Relaxed structures: Pm-3m TmIn3(100) on Pbca ZnAs(100)

5 cells of TmIn3(100) on 2 of ZnAs(100), with [02-1] along [011]; the film is strained by +4.6% and +0.2% in the plane and −2.0% along its normal. The learned potential PET-MAD placed the film on the substrate, for up to three pairs of terminations. DFT then relaxed up to 6 Å on each side of the interface, with the rest of the substrate held and the rest of the film rigid, and the same atoms of each slab alone.

The interface (64 As, 45 In, 15 Tm and 64 Zn atoms), relaxed in r2SCAN+rVV10:
188
Lattice="7.2148 7.5307 0 -7.2148 7.5307 0 0 0 48" pbc="T T F"
As -0.565 0.799 6.559
As -3.038 4.56 6.554
As 4.177 4.56 6.554
As -0.565 8.33 6.559
Zn -4.521 6.079 7.65
Zn 2.693 6.079 7.65
Zn 0.923 2.309 7.658
Zn 0.923 9.84 7.658
Zn -1.099 4.926 7.959
Zn -2.499 8.694 7.969
Zn 4.716 8.694 7.969
Zn -1.099 12.456 7.959
As 0.463 6.848 8.231
As -4.061 10.615 8.23
As 3.153 10.615 8.23
As 0.463 14.379 8.231
As -0.515 3.058 9.614
As -3.086 6.817 9.614
As 4.129 6.817 9.614
As -0.515 10.589 9.614
Zn 0.83 0.99 10.241
Zn -4.432 4.752 10.238
Zn 2.783 4.752 10.238
Zn 0.83 8.521 10.241
Zn -0.83 6.522 10.568
Zn -2.771 10.288 10.571
Zn 4.444 10.288 10.571
Zn -0.83 14.053 10.568
As 0.539 4.55 11.204
As -4.14 8.314 11.205
As 3.075 8.314 11.205
As 0.539 12.081 11.204
As -0.534 0.765 12.444
As -3.074 4.53 12.444
As 4.141 4.53 12.444
As -0.534 8.295 12.444
Zn 0.836 2.761 13.001
Zn -4.444 6.526 13.001
Zn 2.771 6.526 13.001
Zn 0.836 10.291 13.001
Zn -0.836 4.77 13.441
Zn -2.771 8.535 13.441
Zn 4.444 8.535 13.441
Zn -0.836 12.301 13.441
As 0.534 6.766 13.998
As -4.141 10.531 13.998
As 3.073 10.531 13.998
As 0.534 14.297 13.998
As -0.534 3.001 15.274
As -3.074 6.766 15.274
As 4.141 6.766 15.274
As -0.534 10.531 15.274
Zn 0.836 1.005 15.831
Zn -4.444 4.77 15.831
Zn 2.771 4.77 15.831
Zn 0.836 8.535 15.831
Zn -0.836 6.526 16.272
Zn -2.771 10.291 16.272
Zn 4.444 10.291 16.272
Zn -0.836 14.057 16.272
As 0.534 4.53 16.829
As -4.141 8.295 16.829
As 3.073 8.295 16.829
As 0.534 12.061 16.829
As -0.534 0.765 18.105
As -3.074 4.53 18.105
As 4.141 4.53 18.105
As -0.534 8.295 18.105
Zn 0.836 2.761 18.662
Zn -4.444 6.526 18.662
Zn 2.771 6.526 18.662
Zn 0.836 10.291 18.662
Zn -0.836 4.77 19.102
Zn -2.771 8.535 19.102
Zn 4.444 8.535 19.102
Zn -0.836 12.301 19.102
As 0.534 6.766 19.659
As -4.141 10.531 19.659
As 3.073 10.531 19.659
As 0.534 14.297 19.659
As -0.534 3.001 20.935
As -3.074 6.766 20.935
As 4.141 6.766 20.935
As -0.534 10.531 20.935
Zn 0.836 1.005 21.492
Zn -4.444 4.77 21.492
Zn 2.771 4.77 21.492
Zn 0.836 8.535 21.492
Zn -0.836 6.526 21.932
Zn -2.771 10.291 21.932
Zn 4.444 10.291 21.932
Zn -0.836 14.057 21.932
As 0.534 4.53 22.489
As -4.141 8.295 22.489
As 3.073 8.295 22.489
As 0.534 12.061 22.489
As -0.517 0.775 23.743
As -3.087 4.526 23.755
As 4.114 4.561 23.76
As -0.52 8.262 23.765
Zn 0.875 2.764 24.341
Zn -4.465 6.526 24.306
Zn 0.835 10.277 24.319
Zn 2.786 6.573 24.401
Zn -0.856 4.816 24.712
Zn -2.755 8.55 24.739
Zn 4.469 8.569 24.738
Zn -0.871 12.294 24.729
As 0.517 6.738 25.346
As -4.096 10.541 25.34
As 3.077 10.53 25.31
As 0.507 14.252 25.284
As -0.541 3.067 26.614
As -3.111 6.779 26.578
As -0.561 10.531 26.56
As 4.196 6.911 26.696
Zn 0.736 0.98 26.95
Zn -4.424 4.77 27.101
Zn 3.044 4.765 27.169
Zn 0.536 8.433 27.227
Zn -2.726 3.049 27.766
Zn -1.014 6.625 27.88
Zn -2.627 10.335 27.856
Zn 6.404 6.953 28.023
As -4.281 8.414 27.982
As 2.825 8.424 28.11
As 0.565 12.111 28.081
As 0.826 4.295 28.269
Tm 0.095 1.944 29.835
In -1.687 4.846 29.933
Tm 1.251 6.677 29.872
Tm 2.685 10.95 30.033
In 3.033 3.564 30.06
In -5.684 6.573 30.126
In 4.558 7.817 30.122
In -0.094 9.469 30.074
Tm -2.758 7.894 30.176
Tm -1.284 12.4 30.182
In -2.131 2.635 32.175
In 0.709 4.239 32.159
In 3.569 5.755 32.192
In -5.033 8.79 32.226
In -3.59 5.647 32.3
In -0.642 7.188 32.324
In 6.602 7.21 32.322
In 2.21 8.694 32.259
In -2.145 10.206 32.346
In 0.764 11.69 32.378
Tm 0.023 1.963 34.479
In 2.892 3.446 34.458
In -1.394 4.947 34.481
In -5.724 6.441 34.492
Tm 1.511 6.434 34.521
Tm -2.858 7.942 34.489
In 4.365 7.967 34.466
In 0.045 9.458 34.5
Tm 2.966 10.939 34.508
Tm -1.454 12.507 34.502
In -2.126 2.685 36.72
In 0.76 4.191 36.72
In -3.569 5.698 36.72
In 3.646 5.698 36.72
In -0.683 7.204 36.72
In 6.532 7.204 36.72
In -5.012 8.71 36.72
In 2.203 8.71 36.72
In -2.126 10.216 36.72
In 0.76 11.722 36.72
Tm 0.039 1.931 38.949
Tm 1.482 6.449 38.949
Tm -2.847 7.955 38.949
Tm 2.924 10.968 38.949
Tm -1.404 12.474 38.949
In 2.926 3.439 39.063
In -1.402 4.945 39.063
In -5.731 6.451 39.063
In 4.369 7.957 39.063
In 0.04 9.463 39.063
In -2.127 2.683 41.375
In 0.763 4.189 41.355
In -3.566 5.695 41.355
In 3.645 5.695 41.375
In -0.684 7.202 41.375
In 6.534 7.201 41.355
In -5.013 8.708 41.375
In 2.206 8.707 41.355
In -2.123 10.213 41.355
In 0.759 11.72 41.375

The strained slab of Pm-3m TmIn3(100) alone (45 In and 15 Tm atoms), relaxed in r2SCAN+rVV10:
60
Lattice="7.2148 7.5307 0 -7.2148 7.5307 0 0 0 25.6" pbc="T T F"
In 2.919 3.428 7.098
In -1.41 4.934 7.098
In -5.739 6.44 7.098
In 4.362 7.946 7.098
In 0.033 9.453 7.098
Tm 0.033 1.922 7.317
Tm 1.476 6.44 7.317
Tm -2.853 7.946 7.317
Tm 2.919 10.959 7.317
Tm -1.41 12.465 7.317
In -2.131 2.675 9.438
In 0.754 4.181 9.415
In -3.574 5.687 9.415
In 3.64 5.687 9.438
In -0.688 7.193 9.438
In 6.526 7.193 9.415
In -5.017 8.699 9.438
In 2.197 8.699 9.415
In -2.131 10.205 9.415
In 0.754 11.712 9.438
Tm 0.033 1.921 11.688
In 2.919 3.427 11.705
In -1.41 4.933 11.705
In -5.738 6.439 11.705
Tm 1.476 6.439 11.688
Tm -2.853 7.946 11.688
In 4.362 7.945 11.705
In 0.033 9.451 11.705
Tm 2.919 10.958 11.688
Tm -1.41 12.464 11.688
In -2.131 2.674 13.92
In 0.755 4.18 13.92
In -3.574 5.686 13.92
In 3.64 5.686 13.92
In -0.688 7.192 13.92
In 6.526 7.192 13.92
In -5.017 8.698 13.92
In 2.198 8.698 13.92
In -2.131 10.204 13.92
In 0.755 11.71 13.92
Tm 0.033 1.919 16.15
Tm 1.476 6.438 16.15
Tm -2.853 7.944 16.15
Tm 2.919 10.956 16.15
Tm -1.41 12.462 16.15
In 2.921 3.427 16.264
In -1.408 4.933 16.264
In -5.737 6.439 16.264
In 4.364 7.945 16.264
In 0.035 9.451 16.264
In -2.133 2.671 18.576
In 0.757 4.177 18.556
In -3.572 5.683 18.556
In 3.639 5.684 18.576
In -0.69 7.19 18.576
In 6.529 7.189 18.556
In -5.018 8.696 18.576
In 2.2 8.695 18.556
In -2.129 10.201 18.556
In 0.753 11.708 18.576

The interface (64 As, 45 In, 15 Tm and 64 Zn atoms), relaxed in r2SCAN+rVV10:
188
Lattice="7.2148 7.5307 0 -7.2148 7.5307 0 0 0 48" pbc="T T F"
As -0.565 0.799 6.517
As -3.038 4.56 6.512
As 4.177 4.56 6.512
As -0.565 8.33 6.517
Zn 0.923 2.309 7.616
Zn -4.521 6.079 7.608
Zn 2.693 6.079 7.608
Zn 0.923 9.84 7.616
Zn -1.099 4.926 7.917
Zn -2.499 8.694 7.927
Zn 4.716 8.694 7.927
Zn -1.099 12.456 7.917
As 0.463 6.848 8.189
As -4.061 10.615 8.189
As 3.153 10.615 8.189
As 0.463 14.379 8.189
As -0.515 3.058 9.573
As -3.086 6.817 9.572
As 4.129 6.817 9.572
As -0.515 10.589 9.573
Zn 0.83 0.99 10.199
Zn -4.432 4.752 10.196
Zn 2.783 4.752 10.196
Zn 0.83 8.521 10.199
Zn -0.83 6.522 10.527
Zn -2.771 10.288 10.529
Zn 4.444 10.288 10.529
Zn -0.83 14.053 10.527
As 0.539 4.55 11.163
As -4.14 8.314 11.163
As 3.075 8.314 11.163
As 0.539 12.081 11.163
As -0.534 0.765 12.402
As -3.074 4.53 12.402
As 4.141 4.53 12.402
As -0.534 8.295 12.402
Zn 0.836 2.761 12.959
Zn -4.444 6.526 12.959
Zn 2.771 6.526 12.959
Zn 0.836 10.291 12.959
Zn -0.836 4.77 13.399
Zn -2.771 8.535 13.399
Zn 4.444 8.535 13.399
Zn -0.836 12.301 13.399
As 0.534 6.766 13.956
As -4.141 10.531 13.956
As 3.073 10.531 13.956
As 0.534 14.297 13.956
As -0.534 3.001 15.233
As -3.074 6.766 15.233
As 4.141 6.766 15.233
As -0.534 10.531 15.233
Zn 0.836 1.005 15.79
Zn -4.444 4.77 15.79
Zn 2.771 4.77 15.79
Zn 0.836 8.535 15.79
Zn -0.836 6.526 16.23
Zn -2.771 10.291 16.23
Zn 4.444 10.291 16.23
Zn -0.836 14.057 16.23
As 0.534 4.53 16.787
As -4.141 8.295 16.787
As 3.073 8.295 16.787
As 0.534 12.061 16.787
As -0.534 0.765 18.063
As -3.074 4.53 18.063
As 4.141 4.53 18.063
As -0.534 8.295 18.063
Zn 0.836 2.761 18.62
Zn -4.444 6.526 18.62
Zn 2.771 6.526 18.62
Zn 0.836 10.291 18.62
Zn -0.836 4.77 19.06
Zn -2.771 8.535 19.06
Zn 4.444 8.535 19.06
Zn -0.836 12.301 19.06
As 0.534 6.766 19.617
As -4.141 10.531 19.617
As 3.073 10.531 19.617
As 0.534 14.297 19.617
As -0.534 3.001 20.894
As -3.074 6.766 20.894
As 4.141 6.766 20.894
As -0.534 10.531 20.894
Zn 0.836 1.005 21.451
Zn -4.444 4.77 21.451
Zn 2.771 4.77 21.451
Zn 0.836 8.535 21.451
Zn -0.836 6.526 21.891
Zn -2.771 10.291 21.891
Zn 4.444 10.291 21.891
Zn -0.836 14.057 21.891
As 0.534 4.53 22.448
As -4.141 8.295 22.448
As 3.073 8.295 22.448
As 0.534 12.061 22.448
As -0.522 0.78 23.709
As -3.113 4.539 23.695
As 4.108 4.54 23.7
As -0.521 8.315 23.726
Zn 0.853 2.783 24.298
Zn -4.437 6.552 24.319
Zn 2.771 6.557 24.31
Zn 0.869 10.309 24.289
Zn -0.878 4.789 24.659
Zn -2.754 8.579 24.691
Zn 4.46 8.581 24.691
Zn -0.871 12.301 24.665
As 0.501 6.745 25.277
As 3.098 10.537 25.287
As -4.114 10.551 25.305
As 0.501 14.275 25.262
As -0.638 3.086 26.516
As -3.052 6.822 26.543
As 4.127 6.787 26.515
As -0.547 10.654 26.579
Zn 0.765 1.111 26.925
Zn 0.783 8.635 27
Zn -4.092 4.686 27.172
Zn 2.969 4.735 27.206
Zn 6.347 6.733 27.597
Zn -0.842 6.791 27.628
Zn -2.692 10.347 27.746
As -4.246 8.413 27.932
As 2.998 8.384 27.948
As 0.664 4.467 28.038
Zn 4.589 10.264 27.955
As 0.799 12.138 27.977
In 5.947 8.607 29.768
In 4.091 4.367 29.941
In -1.378 8.779 29.859
In -3.12 4.444 29.987
In 1.254 10.429 30.118
In 1.15 2.843 30.192
In -0.263 5.916 30.228
In 2.652 7.135 30.225
In -4.603 7.208 30.244
In -0.309 13.298 30.256
In -3.781 9.576 32.164
In -0.973 3.596 32.282
In 4.852 6.66 32.327
Tm 3.431 9.618 32.341
Tm 0.519 0.623 32.432
Tm 1.999 5.083 32.42
Tm -2.411 6.602 32.414
In 0.508 8.128 32.399
Tm -1.021 11.047 32.406
In 1.896 12.556 32.374
In 1.253 2.838 34.574
In -3.117 4.329 34.577
In 4.11 4.324 34.584
In -0.225 5.82 34.564
In -4.559 7.34 34.588
In 2.676 7.341 34.589
In -1.695 8.844 34.599
In 5.553 8.881 34.577
In 1.224 10.325 34.577
In -0.227 13.364 34.571
Tm 0.501 0.563 36.781
In -0.942 3.575 36.781
Tm 1.944 5.081 36.781
Tm -2.385 6.587 36.781
In 4.83 6.587 36.781
In 0.501 8.093 36.781
In -3.828 9.6 36.781
Tm 3.387 9.6 36.781
Tm -0.942 11.106 36.781
In 1.944 12.612 36.781
In 1.22 2.824 39.07
In -3.109 4.33 39.07
In 4.105 4.33 39.061
In -0.223 5.836 39.061
In -4.552 7.342 39.061
In 2.663 7.342 39.07
In -1.666 8.848 39.07
In 5.548 8.848 39.061
In 1.22 10.354 39.061
In -0.223 13.367 39.07
Tm 0.497 0.564 41.235
Tm 1.94 5.082 41.235
Tm -2.389 6.588 41.235
Tm 3.383 9.601 41.235
Tm -0.946 11.107 41.235
In -0.944 3.577 41.413
In 4.828 6.589 41.413
In 0.499 8.095 41.413
In -3.83 9.601 41.413
In 1.942 12.614 41.413

The strained slab of Pm-3m TmIn3(100) alone (45 In and 15 Tm atoms), relaxed in r2SCAN+rVV10:
60
Lattice="7.2148 7.5307 0 -7.2148 7.5307 0 0 0 25.6" pbc="T T F"
In 1.199 2.835 7.104
In -3.127 4.341 7.105
In 4.084 4.34 7.107
In -0.244 5.848 7.103
In -4.572 7.357 7.108
In 2.644 7.354 7.098
In -1.688 8.862 7.1
In 5.528 8.861 7.104
In 1.199 10.371 7.105
In -0.24 13.377 7.1
In -0.965 3.589 9.437
In 4.807 6.601 9.434
In 0.478 8.108 9.433
In -3.851 9.614 9.438
In 1.921 12.626 9.437
Tm 0.477 0.576 9.547
Tm 1.92 5.096 9.547
Tm -2.408 6.602 9.547
Tm 3.364 9.613 9.546
Tm -0.965 11.12 9.548
In 1.199 2.837 11.714
In -3.13 4.342 11.713
In 4.085 4.343 11.718
In -0.244 5.849 11.718
In -4.572 7.354 11.719
In 2.642 7.355 11.713
In -1.686 8.861 11.713
In 5.528 8.86 11.718
In 1.2 10.367 11.718
In -0.244 13.379 11.713
Tm 0.478 0.577 13.944
In -0.965 3.589 13.944
Tm 1.921 5.095 13.944
Tm -2.408 6.601 13.944
In 4.807 6.601 13.944
In 0.478 8.108 13.944
In -3.851 9.614 13.944
Tm 3.364 9.614 13.944
Tm -0.965 11.12 13.944
In 1.921 12.626 13.944
In 1.197 2.838 16.233
In -3.132 4.344 16.233
In 4.083 4.344 16.224
In -0.246 5.85 16.224
In -4.575 7.356 16.224
In 2.64 7.356 16.233
In -1.689 8.863 16.233
In 5.526 8.862 16.224
In 1.197 10.368 16.224
In -0.246 13.381 16.233
Tm 0.474 0.578 18.398
Tm 1.917 5.096 18.398
Tm -2.412 6.603 18.398
Tm 3.36 9.615 18.398
Tm -0.968 11.121 18.398
In -0.966 3.591 18.576
In 4.806 6.603 18.576
In 0.477 8.11 18.576
In -3.852 9.616 18.576
In 1.92 12.628 18.576
